Relaxed structures: amorphous SiO2/HfO2 with an oxide layer of 75% Be and 25% Al

Each slab has the added oxide between SiO2 below and HfO2 above. Learned potentials melted, quenched and relaxed it. DFT then relaxed only its middle, for up to 12 steps.

A slab (Al2Be6Hf24O105Si24), relaxed in r2SCAN:
161
Lattice="10.5 0 0 0 10.5 0 0 0 28" pbc="T T F"
O 5.676 0.878 5.192
O 5.989 3.707 5.324
O 4.788 8.552 5.408
O 7.83 5.786 5.6
O 5.156 6.067 5.955
O -0.001 6.681 6.047
Si 5.198 10.013 6.011
Si 5.959 2.256 6.075
Si 6.423 5.077 6.101
O 2.629 6.923 6.087
Si 4.192 7.309 6.314
O 8.448 8.192 6.448
O 2.158 2.069 6.469
O 1.403 4.589 6.464
Si 8.938 6.659 6.455
O 8.978 0.225 6.683
O 7.445 2.252 6.698
O 3.774 10.405 6.681
Si 1.363 6.176 6.787
O 10.113 2.678 6.99
O 6.44 9.789 7.033
O 4.737 2.256 7.175
Si 1.163 3.161 7.15
Si 8.029 9.513 7.24
Si 3.377 1.341 7.265
Si 8.837 1.728 7.295
O 6.666 4.734 7.695
O 4.245 7.67 7.912
O 8.926 6.031 7.965
O 1.363 6.406 8.415
O 6.693 7.176 8.536
Si 7.486 5.762 8.649
O 1.645 3.34 8.706
O 2.813 1.052 8.762
O 8.643 1.626 8.903
O 8.263 9.516 8.851
Si 5.213 7.354 9.152
Si 2.041 2.137 9.696
Si 8.257 0.315 9.788
Si 0.669 6.322 9.919
O 5.01 5.989 9.993
O 7.557 5.041 10.107
O 5.203 8.726 10.15
O 6.755 0.474 10.29
O 0.777 1.341 10.269
O 0.238 4.794 10.3
Be 5.789 4.746 10.413
O 9.694 6.947 10.548
O 1.749 7.178 10.814
O 2.922 2.746 10.887
Al 9.159 5.222 10.906
O 9.224 0.02 11.039
O 5.488 3.378 10.965
Si 5.61 10.076 10.98
O 4.474 0.728 11.179
Si 4.382 2.337 11.449
Si 0.214 0.449 11.467
O 1.16 9.658 11.747
Si 1.467 8.109 12.101
Be 9.265 7.124 12.299
O 6.122 9.754 12.502
O 8.947 5.452 12.592
O 7.986 7.896 12.663
O 0.089 1.396 12.767
O 0.223 7.492 12.965
O 4.253 2.466 13.091
O 2.8 8.003 13.052
Si 6.844 8.636 13.431
O 5.364 7.779 13.808
Be 8.333 5.024 13.904
Si 3.838 8.421 14.202
O 2.276 3.914 14.259
Si 3.734 3.218 14.366
Hf 9.989 1.794 14.536
Be 0.594 7.314 14.479
O 7.248 5.827 14.638
O 3.729 9.971 14.601
O 8.866 3.726 14.711
O 8.331 0.976 14.836
O 4.703 4.342 15.024
O 7.244 9.113 14.952
O 0.846 5.976 15.123
O 0.762 8.584 15.259
Be 7.289 0.087 15.44
O 0.982 0.857 15.443
Hf 5.584 6.218 15.354
Al 2.684 0.563 15.465
Si 1.549 4.647 15.524
O 3.599 2.144 15.645
O 3.733 7.542 15.598
O 0.431 3.537 16.016
Si 9.344 3.935 16.26
O 2.586 4.781 16.834
O 9.036 5.368 16.834
O 6.532 0.044 16.89
Hf 0.555 9.122 17.037
O 5.66 5.205 17.092
O 5.892 7.758 17.095
O 2.578 10.195 17.065
Hf 4.441 3.536 17.221
O 9.321 10.301 17.198
O 8.872 2.814 17.331
Hf 3.904 8.538 17.518
Hf 7.741 8.84 17.496
O 6.2 2.743 17.554
O 9.627 7.816 17.64
O 2.003 7.696 17.806
Be 7.564 3.194 18.278
O 3.99 1.931 18.422
Hf 5.995 0.957 18.614
Hf 2.429 5.886 18.619
Hf 9.259 6.075 18.642
Hf 9.488 1.149 18.687
O 0.768 2.08 18.661
Hf 5.939 6.22 18.738
Hf 2.299 0.895 18.771
O 4.134 7.141 18.917
O 7.604 7.284 18.916
O 4.287 9.91 19.034
O 4.09 4.601 19.051
O 7.618 4.668 19.07
O 0.599 5.2 19.058
O 7.513 9.903 19.146
O 0.692 10.022 19.106
O 7.692 1.95 19.265
O 2.396 0.605 20.771
O 5.895 0.609 20.772
O 9.388 0.61 20.772
O 2.397 5.855 20.77
O 5.894 5.858 20.77
O 9.388 5.859 20.771
O 2.4 3.329 20.962
O 5.901 3.332 20.968
O 9.4 3.334 20.968
O 2.401 8.58 20.964
O 5.901 8.583 20.968
O 9.399 8.584 20.968
Hf 0.65 4.446 21.255
Hf 4.15 4.447 21.255
Hf 7.649 4.449 21.258
Hf 0.651 9.696 21.255
Hf 4.151 9.697 21.256
Hf 7.649 9.699 21.259
Hf 2.4 1.86 22.355
Hf 5.9 1.861 22.358
Hf 9.399 1.863 22.357
Hf 2.401 7.109 22.353
Hf 5.9 7.11 22.357
Hf 9.399 7.112 22.356
O 0.647 0.567 22.725
O 4.151 0.567 22.727
O 7.645 0.57 22.732
O 0.647 5.817 22.723
O 4.15 5.816 22.726
O 7.645 5.819 22.73
O 0.653 3.008 22.781
O 4.148 3.008 22.782
O 7.651 3.011 22.783
O 0.652 8.257 22.781
O 4.149 8.258 22.782
O 7.651 8.261 22.784

A slab (Al2Be6Hf24O105Si24), relaxed in r2SCAN:
161
Lattice="10.5 0 0 0 10.5 0 0 0 28" pbc="T T F"
O 1.223 1.496 5.344
O 0.797 4.043 5.337
O 8.543 4.627 5.313
O 10.306 6.548 5.335
O 3.434 2.932 5.629
O 5.775 4.204 5.574
O 0.224 9.252 5.673
Si 10.056 5 5.818
Si 1.808 2.898 5.953
Si 1.114 0.074 6.126
Si 7.151 4.893 6.137
O 6.842 6.506 6.169
O 2.092 7.518 6.165
Si 0.482 7.724 6.217
O 2.669 10.062 6.179
Si 4.738 3.371 6.531
O 4.549 8.046 6.475
Si 3.081 8.616 6.813
Si 5.918 7.465 7.106
O 5.706 2.26 7.302
O 10.038 4.964 7.449
O 0.391 0.531 7.494
O 1.788 3.089 7.591
O 7.397 4.171 7.584
O 6.677 8.809 7.588
O 8.363 1.619 7.679
O 4.088 4.281 7.728
O 0.072 7.45 7.793
Si 7.131 2.637 8.069
Si 9.507 0.617 8.301
O 5.611 6.534 8.399
O 2.691 8.867 8.379
O 8.942 9.605 8.406
Si 2.647 4.184 8.463
O 1.87 5.605 8.453
Si 0.286 5.98 8.473
O 4.587 0.21 8.842
Si 7.537 9.067 8.934
Si 3.249 9.982 9.492
O 6.594 2.187 9.558
O 7.744 7.64 9.619
Si 5.768 0.788 9.823
O 9.746 1.211 9.769
O 2.747 3.442 9.911
O 9.989 5.803 9.871
Si 6.45 6.668 9.86
O 6.893 10.126 9.922
O 2.314 0.763 9.955
O 7.259 5.318 10.331
Si 2.256 2.161 10.799
Si 8.802 5.124 10.784
O 3.534 9.108 10.811
O 9.016 3.538 10.898
Si 9.725 2.092 11.102
O 5.65 7.338 11.074
O 5.106 0.704 11.258
O 0.776 2.381 11.423
O 1.586 5.677 11.677
Be 0.23 6.301 12.066
O 3.15 2.196 12.18
O 9.207 5.941 12.185
Hf 4.879 8.839 12.198
O 8.974 1.254 12.261
Al 4.812 1.522 12.78
O 7.072 9.799 12.837
O 6.511 1.941 13.027
Si 2.24 6.37 12.957
O 3.488 7.432 12.986
Si 7.656 0.851 13.115
O 0.8 7.179 13.309
O 4.316 10.416 13.488
Be 2.762 2.536 13.676
Be 8.638 6.246 13.672
O 4.259 2.637 14.196
O 2.646 5.477 14.247
O 5.697 7.854 14.241
O 8.072 5.046 14.368
O 8.895 7.652 14.388
O 0.709 10.032 14.483
O 1.635 2.092 14.577
O 8.088 0.58 14.699
Hf 7.305 8.988 14.719
O 5.172 5.11 14.936
Hf 4.088 6.76 14.989
Hf 0.402 8.211 15.024
Be 4.334 10.373 15.001
Si 1.532 0.689 15.306
Si 4.922 3.573 15.352
Si 7.741 4.165 15.62
O 2.316 7.952 15.622
O 6.479 3.12 15.651
O 5.67 10.031 15.667
O 3.015 0.101 15.798
Be 7.917 1.563 15.943
O 8.881 2.985 15.967
O 3.945 3.395 16.624
O 7.98 8.959 16.722
O 0.829 0.572 16.792
O 7.944 5.044 17.026
O 3.791 6.131 16.974
O 0.637 5.497 17.114
O 0.227 8.462 17.138
O 7.399 1.019 17.261
Hf 2.491 4.508 17.364
Hf 2.322 9.29 17.412
Hf 9.755 3.893 17.632
Hf 6.19 9.644 17.55
O 4.237 8.866 17.722
Be 9.219 8.942 17.811
O 1.099 3.022 17.907
O 6.239 7.713 18.364
Hf 0.511 1.198 18.684
Hf 7.548 6.266 18.705
Hf 0.436 6.834 18.68
Hf 4.28 6.94 18.732
O 9.195 2.386 18.786
O 2.247 7.716 18.751
O 9.102 7.677 18.761
Al 7.879 1.074 18.945
O 9.359 10.361 18.962
O 2.082 10.478 19.05
O 6.286 0.09 19.239
O 2.599 5.178 19.152
O 9.464 5.207 19.16
O 5.813 5.383 19.17
O 0.66 1.193 20.8
O 4.166 1.189 20.795
O 7.671 1.19 20.795
O 0.669 6.445 20.809
O 4.176 6.444 20.8
O 7.67 6.442 20.804
O 0.667 3.919 20.998
O 4.17 3.916 20.986
O 7.67 3.915 20.995
O 0.665 9.165 21.001
O 4.166 9.164 20.994
O 7.67 9.162 20.996
Hf 2.421 5.035 21.285
Hf 5.92 5.033 21.283
Hf 9.417 5.034 21.291
Hf 2.416 10.281 21.283
Hf 5.918 10.278 21.278
Hf 9.416 10.282 21.284
Hf 0.666 2.446 22.385
Hf 4.168 2.446 22.377
Hf 7.667 2.442 22.381
Hf 0.667 7.698 22.394
Hf 4.169 7.695 22.387
Hf 7.668 7.694 22.391
O 5.919 1.15 22.747
O 2.416 1.154 22.751
O 9.414 1.151 22.758
O 2.421 3.595 22.807
O 5.915 3.592 22.807
O 9.415 3.593 22.815
O 2.426 6.403 22.759
O 5.919 6.4 22.76
O 9.417 6.402 22.766
O 2.417 8.846 22.815
O 5.917 8.844 22.811
O 9.415 8.845 22.819

A slab (Al2Be6Hf24O105Si24), relaxed in r2SCAN:
161
Lattice="10.5 0 0 0 10.5 0 0 0 28" pbc="T T F"
O 4.267 8.167 5.347
O 5.078 5.465 5.401
O 4.216 2.88 5.476
O 3.462 0.288 5.59
O 9.48 2.924 5.787
O 6.843 3.628 5.84
O 1.594 2.156 5.869
Si 5.203 6.975 6.026
O 1.657 8.867 5.986
Si 3.172 1.799 6.146
Si 5.261 3.991 6.101
O 6.788 7.422 6.129
Si 3.259 9.254 6.097
O 10.28 0.239 6.223
O 8.656 5.58 6.31
Si 0.085 1.847 6.418
Si 8.335 3.964 6.414
O 9.494 8.159 6.358
Si 0.212 9.227 6.71
Si 8.275 7.118 6.79
O 4.516 6.729 7.466
O 4.916 3.97 7.713
O 3.715 9.208 7.668
O 3.427 1.845 7.757
O 0.013 2.103 8.02
O 8.313 3.641 7.995
O 0.502 9.185 8.328
O 8.092 7.309 8.411
Si 3.869 7.798 8.466
Si 4.4 2.756 8.686
Si 9.313 2.744 8.888
O 2.362 7.375 8.893
O 5.733 1.923 9.081
Si 1.016 8.07 9.39
O 10.433 6.852 9.453
O 8.283 1.732 9.669
Si 8.859 7.084 9.826
O 4.749 7.756 9.819
O 3.7 3.44 9.942
O 10.129 3.518 10.157
Si 6.779 1.747 10.294
O 0.453 0.967 10.626
O 8.394 5.758 10.608
O 8.838 8.465 10.744
O 1.196 8.815 10.767
O 6.305 0.404 11.039
Be 9.623 4.908 10.969
Be 0.601 10.103 11.174
Si 0.391 2.397 11.296
O 6.649 2.912 11.42
Si 3.148 3.802 11.4
Si 4.702 7.957 11.407
O 2.472 5.267 11.485
O 1.918 2.793 11.695
O 6.178 8.462 11.832
O 3.591 8.967 11.918
O 10.409 5.353 12.163
Si 8.966 8.826 12.324
O 4.561 6.603 12.385
Si 6.422 9.979 12.352
O 9.872 2.548 12.491
O 4.39 3.719 12.479
O 10.373 9.734 12.644
Si 1.38 5.664 12.652
Si 5.955 3.318 12.825
O 7.977 10.011 12.793
O 1.706 7.112 13.236
O 8.747 7.509 13.176
Al 2.639 8.562 13.298
O 6.974 4.511 13.411
Al 7.851 6.106 13.521
O 5.554 10.287 13.644
Be 9.717 2.191 13.899
O 1.668 4.582 13.895
Si 4.661 6.734 13.978
O 5.947 2.333 14.084
O 1.923 9.849 14.198
Si 0.374 10.22 14.19
O 6.288 6.84 14.286
Be 5.694 0.932 14.569
O 3.954 8.101 14.56
O 0.08 1.214 14.725
O 8.622 2.712 14.818
Be 7.854 4.034 14.794
Si 2.803 4.231 14.922
O 4.016 5.451 14.853
O 8.601 5.448 14.981
O 3.303 2.724 15.086
O 9.962 9.3 15.141
Be 6.538 7.308 15.674
O 5.388 0.585 16.168
O 2.327 4.548 16.498
O 5.298 7.285 16.592
O 7.738 7.538 16.575
O 2.834 0.287 16.712
Hf 9.069 2.261 16.712
O 7.635 3.9 16.701
O 10.266 3.941 16.741
Hf 3.916 9.062 16.666
O 8.203 0.355 16.759
Hf 4.064 2.014 16.794
O 10.308 7.26 16.829
O 2.718 7.429 16.821
Hf 9.179 5.603 16.936
Hf 9.213 9.007 16.859
O 4.872 3.918 16.957
Hf 3.987 5.73 17.154
O 0.261 1.877 17.926
Hf 6.702 0.4 18.135
O 5.425 9.248 18.085
O 0.262 9.35 18.123
Hf 1.241 3.907 18.151
Hf 1.286 7.384 18.233
Hf 1.56 0.397 18.268
Hf 6.438 3.851 18.279
Hf 6.569 7.45 18.32
O 5.479 1.99 18.385
O 2.752 2.253 18.531
O 7.996 2.207 18.62
O 0.218 5.592 18.55
O 5.44 5.737 18.596
O 7.968 5.761 18.619
O 2.716 5.642 18.725
O 2.776 9.127 18.677
O 7.945 9.1 18.699
O 1.596 0.42 20.331
O 6.846 0.417 20.332
O 1.596 3.918 20.333
O 6.843 3.919 20.333
O 1.596 7.419 20.33
O 6.846 7.415 20.33
O 4.124 0.419 20.532
O 9.376 0.416 20.531
O 4.124 3.922 20.531
O 9.374 3.913 20.532
O 4.125 7.419 20.529
O 9.374 7.416 20.529
Hf 3.013 2.17 20.816
Hf 8.263 2.165 20.817
Hf 3.012 5.671 20.816
Hf 8.263 5.666 20.816
Hf 3.013 9.168 20.816
Hf 8.264 9.167 20.816
Hf 0.352 0.414 21.919
Hf 5.599 0.417 21.918
Hf 0.35 3.914 21.919
Hf 5.598 3.919 21.919
Hf 0.349 7.415 21.917
Hf 5.601 7.417 21.918
O 1.647 2.166 22.289
O 4.453 2.171 22.344
O 6.894 2.167 22.288
O 9.706 2.164 22.343
O 1.647 5.669 22.29
O 4.456 5.671 22.343
O 6.898 5.67 22.29
O 9.707 5.665 22.341
O 1.647 9.167 22.289
O 4.455 9.167 22.343
O 6.896 9.17 22.288
O 9.706 9.165 22.343

A slab (Al2Be6Hf24O105Si24), relaxed in r2SCAN:
161
Lattice="10.5 0 0 0 10.5 0 0 0 28" pbc="T T F"
O 6.141 0.869 5.307
O 4.824 8.987 5.428
O 6.362 3.542 5.533
O 5.346 5.989 5.485
O 8.602 1.873 5.594
O 3.577 0.885 5.927
Si 7.016 2.098 5.934
Si 4.957 0.007 6.035
O 0.947 1.643 6.068
O 10.083 3.88 6.056
O 9.335 6.486 6.118
Si 5.143 7.518 6.095
O 1.465 5.712 6.161
Si 9.977 2.309 6.402
Si 5.979 4.816 6.463
Si 10.425 5.354 6.613
O 6.708 7.78 6.575
Si 2.174 0.802 6.748
O 1.809 9.721 6.719
Si 7.979 6.825 6.993
O 3.753 7.246 6.958
O 7.331 5.355 7.182
Si 2.366 6.455 7.312
O 6.782 2.084 7.546
O 5.356 10.391 7.632
O 5.014 4.557 7.744
O 9.706 1.882 7.949
O 1.222 7.476 7.857
Si 1.21 9.049 8.067
O 10.347 5.186 8.228
O 2.41 1.189 8.344
O 8.545 7.534 8.313
O 10.334 9.829 8.342
Si 6.513 0.741 8.403
O 2.702 5.34 8.439
O 7.905 10.429 8.422
Si 9.359 0.531 8.783
Si 4.13 4.897 9.06
Si 9.431 6.247 9.151
O 2.037 9.436 9.439
Si 2.332 0.502 9.82
O 6.04 1.234 9.839
O 8.293 5.327 9.891
O 4.797 6.117 9.969
O 4.223 3.855 10.33
O 9.349 0.79 10.387
O 10.396 6.769 10.35
O 3.67 0.544 10.682
O 1.282 1.327 10.759
Si 5.234 0.403 10.949
O 5.694 9.368 10.911
O 7.248 7.297 11.183
Si 4.855 5.097 11.256
Si 7.712 5.785 11.323
Si 10.346 1.372 11.534
O 6.393 4.915 11.797
Si 10.457 6.6 11.973
Si 6.585 8.54 11.988
O 9.771 2.713 12.188
O 5.611 1.063 12.35
O 3.868 5.485 12.44
O 9.046 5.737 12.354
O 1.248 5.77 12.529
O 7.819 9.427 12.5
O 10.432 8.021 12.649
O 0.02 0.272 12.816
O 5.552 7.968 13.1
Al 9.43 9.35 13.111
Si 2.601 5.659 13.424
Be 9.004 3.104 13.467
Be 1.2 0.443 13.917
Si 5.71 1.522 13.851
O 5.282 3.077 13.943
O 7.833 4.079 13.926
Be 6.304 4.283 14.095
Be 8.649 5.446 14.135
O 1.939 1.732 14.318
O 2.932 7.003 14.325
O 2.602 4.379 14.439
O 7.703 6.725 14.416
O 7.195 1.262 14.501
O 9.652 2.475 14.8
O 9.19 9.115 14.823
O 4.836 0.594 14.862
O 5.262 5.229 14.873
Hf 5.148 7.258 14.902
O 1.755 9.858 14.863
Be 4.247 3.83 15.031
O 10.031 5.261 14.964
Hf 0.963 3.277 15.254
Si 8.089 8.044 15.254
Be 8.356 1.895 15.363
Al 2.201 8.255 15.414
O 6.646 8.825 15.433
O 3.87 8.779 15.899
Hf 2.996 0.727 16.018
Hf 6.413 0.201 16.345
O 4.046 2.782 16.261
O 1.092 7.549 16.611
O 8.563 7.427 16.701
O 7.888 1.616 16.803
O 1.464 1.955 16.755
Hf 10.094 5.894 16.873
O 1.028 4.457 17.01
O 5.02 6.999 16.992
O 4.691 0.496 17.37
O 8.806 4.607 17.589
O 2.485 9.761 17.721
O 6.574 9.412 17.934
Hf 4.353 8.776 17.963
O 6.086 4.184 18.069
Hf 4.706 2.637 18.234
O 9.792 9.532 18.329
Hf 8.171 2.961 18.399
Hf 0.979 8.588 18.413
Hf 1.483 3.107 18.458
O 3.401 4.343 18.493
Hf 4.923 5.705 18.484
Hf 8.178 8.316 18.497
O 10.073 6.993 18.846
O 10.066 2.334 18.88
O 3.213 7.344 18.885
O 2.964 1.834 18.962
O 6.49 1.85 18.973
O 6.583 6.949 19.02
O 1.284 3.148 20.565
O 8.285 3.147 20.562
O 4.777 3.151 20.563
O 1.282 8.397 20.56
O 4.777 8.4 20.56
O 8.285 8.398 20.557
O 8.287 5.872 20.75
O 1.286 0.621 20.755
O 4.785 0.625 20.754
O 8.286 0.623 20.756
O 1.288 5.87 20.756
O 4.785 5.874 20.755
Hf 3.035 1.742 21.048
Hf 6.536 1.74 21.046
Hf 10.037 1.739 21.047
Hf 3.035 6.991 21.046
Hf 6.537 6.989 21.041
Hf 10.038 6.989 21.043
Hf 1.286 4.404 22.149
Hf 4.785 4.407 22.146
Hf 8.287 4.406 22.143
Hf 1.285 9.653 22.145
Hf 4.785 9.656 22.144
Hf 8.286 9.652 22.143
O 3.034 3.115 22.519
O 6.535 3.115 22.514
O 10.036 3.112 22.518
O 3.033 8.364 22.516
O 6.536 8.363 22.509
O 10.035 8.361 22.512
O 3.037 0.306 22.574
O 6.535 0.304 22.573
O 10.037 0.302 22.574
O 3.038 5.557 22.576
O 6.539 5.555 22.57
O 10.035 5.555 22.572

A slab (Al2Be6Hf24O105Si24), relaxed in r2SCAN:
161
Lattice="10.5 0 0 0 10.5 0 0 0 28" pbc="T T F"
O 1.266 4.502 5.351
O 9.204 5.132 5.528
O 0.423 7.21 5.46
O 2.024 1.841 5.677
O 6.231 4.824 5.716
O 1.295 9.807 5.744
O 7.524 7.031 5.785
Si 0.225 5.643 5.916
O 9.134 9.117 5.899
O 6.347 9.361 5.866
O 3.734 3.728 6.06
Si 7.704 5.474 6.123
Si 2.143 3.384 6.18
Si 0.193 8.676 6.184
Si 7.675 8.526 6.346
O 3.873 10.435 6.268
Si 2.305 0.413 6.41
Si 4.957 4.532 6.745
Si 5.14 9.681 6.941
O 4.251 5.845 7.383
O 0.579 5.734 7.509
O 1.551 3.405 7.722
O 7.866 5.01 7.671
O 4.654 8.32 7.68
O 0.396 8.59 7.776
O 2.048 0.667 7.994
O 5.615 3.677 7.961
O 7.579 8.41 7.972
O 5.914 10.472 8.143
O 7.849 2.363 8.411
Si 7.139 3.821 8.491
Si 4.088 7.032 8.47
Si 1.022 4.642 8.634
O 2.556 7.418 8.821
Si 7.001 9.549 8.966
Si 1.189 8.236 9.124
O 2.397 4.855 9.548
O 8.195 10.477 9.495
Si 2.131 0.445 9.57
O 10.486 4.009 9.682
Si 8.125 1.562 9.819
O 4.587 6.235 9.836
O 3.653 10.45 9.773
O 7.03 4.478 9.954
O 1.248 9.632 9.957
O 0.539 7.194 10.161
O 1.618 1.777 10.334
O 6.028 9.27 10.306
O 9.542 1.812 10.499
Si 3.716 4.975 10.489
O 8.742 6.385 10.539
Si 0.345 2.751 10.727
O 6.911 2.025 10.807
O 4.562 3.554 10.776
Si 4.674 10.003 10.947
Si 7.729 5.281 11.142
Si 10.007 6.956 11.34
Si 5.48 2.414 11.519
O 4.841 0.951 11.696
O 8.536 4.138 11.991
O 3.177 5.377 11.958
O 3.937 9.018 11.989
O 6.77 6.057 12.127
O 0.487 3.303 12.202
O 9.72 8.258 12.298
O 10.425 5.976 12.595
Be 10.106 4.398 12.839
O 8.51 0.978 12.959
O 5.919 2.895 13.052
Hf 8.056 2.815 13.443
Hf 9.623 9.967 13.44
Si 3.503 5.782 13.466
O 4.853 6.713 13.541
Be 9.893 7.069 13.663
Al 6.724 6.398 13.815
Hf 4.09 8.663 13.925
O 2.395 6.871 13.981
O 5.442 9.986 14.117
O 0.583 0.405 14.151
O 9.435 4.003 14.337
O 8.539 6.641 14.35
O 3.794 4.471 14.402
O 6.993 4.675 14.56
O 8.226 9.405 14.766
O 10.434 7.986 14.879
Al 6.805 10.448 15.007
Hf 5.423 3.639 15.09
Be 8.587 5.151 15.069
O 2.555 9.455 15.102
Be 1.597 0.157 15.194
O 7.199 1.8 15.206
O 6.46 7.441 15.248
Be 8.752 7.988 15.409
Hf 1.742 7.613 15.777
O 3.963 7.595 15.924
Si 5.386 7.042 16.369
O 5.447 5.393 16.55
O 1.579 0.821 16.631
O 1.853 5.857 16.639
O 8.545 5.393 16.67
O 6.22 10.484 16.71
O 9.142 0.297 16.877
O 5.488 2.903 16.992
O 8.653 7.972 17.122
Hf 7.583 1.53 17.281
O 9.77 2.654 17.385
Be 7.806 6.697 17.472
Si 0.669 1.81 17.57
O 0.85 8.737 17.601
O 6.096 7.652 17.72
O 1.727 2.968 17.96
Hf 2.138 4.843 18.241
O 3.705 8.621 18.234
Hf 9.475 9.444 18.154
Hf 5.803 4.401 18.305
Hf 9.142 4.409 18.284
Hf 2.368 9.971 18.305
Hf 5.506 9.554 18.35
O 7.509 3.151 18.531
O 4.051 0.537 18.82
O 0.482 0.673 18.816
O 4.017 5.304 18.823
O 0.325 5.478 18.843
O 7.473 5.734 18.791
O 7.445 0.177 18.856
O 5.716 4.446 20.458
O 9.212 4.45 20.456
O 2.213 4.455 20.455
O 2.208 9.701 20.455
O 5.714 9.697 20.46
O 9.204 9.7 20.459
O 2.211 6.977 20.641
O 5.71 6.971 20.649
O 9.208 6.974 20.645
O 2.213 1.725 20.657
O 5.713 1.722 20.664
O 9.211 1.725 20.659
Hf 0.46 0.611 20.945
Hf 0.459 5.86 20.933
Hf 3.958 5.858 20.939
Hf 7.46 5.856 20.939
Hf 3.961 0.611 20.951
Hf 7.462 0.608 20.952
Hf 2.213 3.196 22.041
Hf 5.714 3.193 22.046
Hf 9.214 3.196 22.043
Hf 2.209 8.441 22.035
Hf 5.711 8.438 22.039
Hf 9.209 8.439 22.038
O 0.462 4.485 22.407
O 3.96 4.484 22.411
O 7.465 4.483 22.414
O 0.456 9.73 22.41
O 3.955 9.729 22.413
O 7.458 9.727 22.419
O 0.464 2.045 22.472
O 3.962 2.045 22.478
O 7.464 2.042 22.48
O 0.461 7.289 22.461
O 3.957 7.289 22.465
O 7.46 7.287 22.466

A slab (Al2Be6Hf24O105Si24), relaxed in r2SCAN:
161
Lattice="10.5 0 0 0 10.5 0 0 0 28" pbc="T T F"
O 4.432 2.27 5.236
O 1.666 3.479 5.353
O 6.175 0.134 5.522
O 9.395 3.806 5.58
O 7.003 2.709 5.654
O 8.606 9.774 5.905
Si 5.783 1.675 5.963
Si 3.135 2.977 5.969
O 7.207 5.324 6.196
O 6.801 7.912 6.178
O 0.163 8.031 6.228
Si 0.353 3.848 6.305
Si 7.929 3.869 6.307
Si 7.053 9.508 6.348
O 0.58 0.2 6.462
O 3.737 4.37 6.534
Si 10.016 9.482 6.645
O 2.503 6.864 6.681
O 0.433 5.36 6.921
O 2.725 1.775 6.975
Si 6.63 6.561 7.083
Si 0.928 6.899 7.134
Si 3.577 5.791 7.28
O 5.041 6.431 7.372
Si 1.262 1.297 7.464
O 0.365 2.667 7.451
O 5.627 1.62 7.598
O 8.175 3.65 7.894
O 6.676 9.743 7.921
O 9.646 9.429 8.213
O 7.392 6.573 8.528
Si 6.426 0.661 8.655
O 2.892 5.455 8.712
O 0.65 7.372 8.689
O 1.536 0.612 8.893
O 7.923 1.244 8.918
Si 8.154 2.799 9.275
Si 10.147 8.442 9.365
O 0.803 4.636 9.821
Si 7.981 6.499 10.033
O 2.857 9.139 10.001
O 5.633 0.819 10.069
O 8.962 7.76 10.125
O 9.496 2.813 10.188
O 6.846 3.173 10.181
Si 2.22 5.305 10.162
Si 1.75 10.29 10.243
O 8.845 5.205 10.377
O 0.322 9.405 10.574
Si 10.074 4.225 10.746
O 1.939 6.774 10.846
O 4.504 7.195 10.89
Si 6.055 2.059 11.095
O 3.074 4.434 11.137
Si 3.061 7.897 11.053
O 6.93 6.603 11.224
O 1.98 0.674 11.557
Be 4.317 4.171 11.832
O 4.923 2.8 11.93
Si 5.574 6.781 12.038
Be 10.023 9.392 12.099
O 7.05 1.415 12.214
O 0.08 4.254 12.274
O 8.648 8.963 12.346
O 2.969 8.536 12.52
O 5.17 5.307 12.699
Si 1.442 0.62 13.102
O 5.708 8.005 13.125
O 0.376 9.895 13.265
O 0.757 2.008 13.445
O 5.111 0.359 13.663
Si 6.493 1.172 13.723
Si 10.492 3.432 13.683
Hf 4.098 9.217 13.935
O 8.95 3.24 13.971
Hf 7.85 8.865 14.05
O 2.489 0.086 14.228
O 8.778 6.694 14.244
Al 5.315 4.255 14.264
O 7.527 0.237 14.529
O 6.338 2.653 14.475
Be 7.655 3.599 14.507
O 3.715 4.216 14.761
O 6.857 4.896 14.9
Be 7.439 6.278 14.888
O 0.739 4.032 15
O 0.716 7.232 15.277
O 6.814 7.607 15.391
O 3.104 8.423 15.448
Si 9.653 7.203 15.523
O 9.389 8.864 15.512
Hf 1.155 9.247 15.468
Al 2.323 4.388 15.723
O 1.071 0.562 16.587
O 8.721 2.322 16.627
O 2.357 5.806 16.841
O 8.826 6.555 16.835
O 5.652 0.828 16.878
O 2.116 3.217 17.132
Hf 0.116 2.304 17.154
O 5.179 6.323 17.214
O 5.118 8.784 17.158
Hf 6.833 2.338 17.302
O 4.996 3.299 17.379
Hf 3.376 7.676 17.414
Hf 6.743 7.675 17.378
O 1.484 8.741 17.44
Be 3.533 2.81 18.005
O 10.383 4.028 18.245
O 7.211 4.062 18.406
Hf 5.22 10.332 18.47
Hf 1.834 10.468 18.506
Hf 5.255 4.912 18.593
Hf 1.777 5.012 18.6
Hf 8.902 5.376 18.574
O 7.205 9.291 18.583
O 3.452 1.311 18.743
O 3.462 9.273 18.83
O 0.191 1.293 18.922
O 7.085 1.231 19.039
O 7.086 6.51 19.023
O 3.449 3.972 19.108
O 0.063 6.418 19.077
O 3.335 6.525 19.083
Be 7.968 10.414 19.251
O 1.737 0.115 20.659
O 5.238 0.118 20.659
O 8.745 0.114 20.66
O 1.736 5.364 20.66
O 5.235 5.367 20.658
O 8.744 5.366 20.66
O 1.736 2.643 20.855
O 5.233 2.646 20.852
O 8.734 2.643 20.857
O 1.733 7.893 20.859
O 5.233 7.894 20.856
O 8.73 7.892 20.858
Hf 3.484 1.531 21.143
Hf 6.983 1.533 21.144
Hf 10.485 1.53 21.143
Hf 3.482 6.782 21.145
Hf 6.981 6.781 21.146
Hf 10.482 6.78 21.146
Hf 1.736 4.116 22.244
Hf 5.234 4.117 22.243
Hf 8.737 4.116 22.244
Hf 1.734 9.367 22.245
Hf 5.234 9.367 22.244
Hf 8.734 9.366 22.245
O 3.483 0.162 22.615
O 6.986 0.161 22.614
O 10.486 0.16 22.617
O 3.484 5.412 22.617
O 6.985 5.41 22.615
O 10.486 5.411 22.619
O 3.486 2.971 22.669
O 6.982 2.971 22.668
O 10.485 2.97 22.667
O 3.484 8.222 22.67
O 6.979 8.22 22.672
O 10.481 8.22 22.669
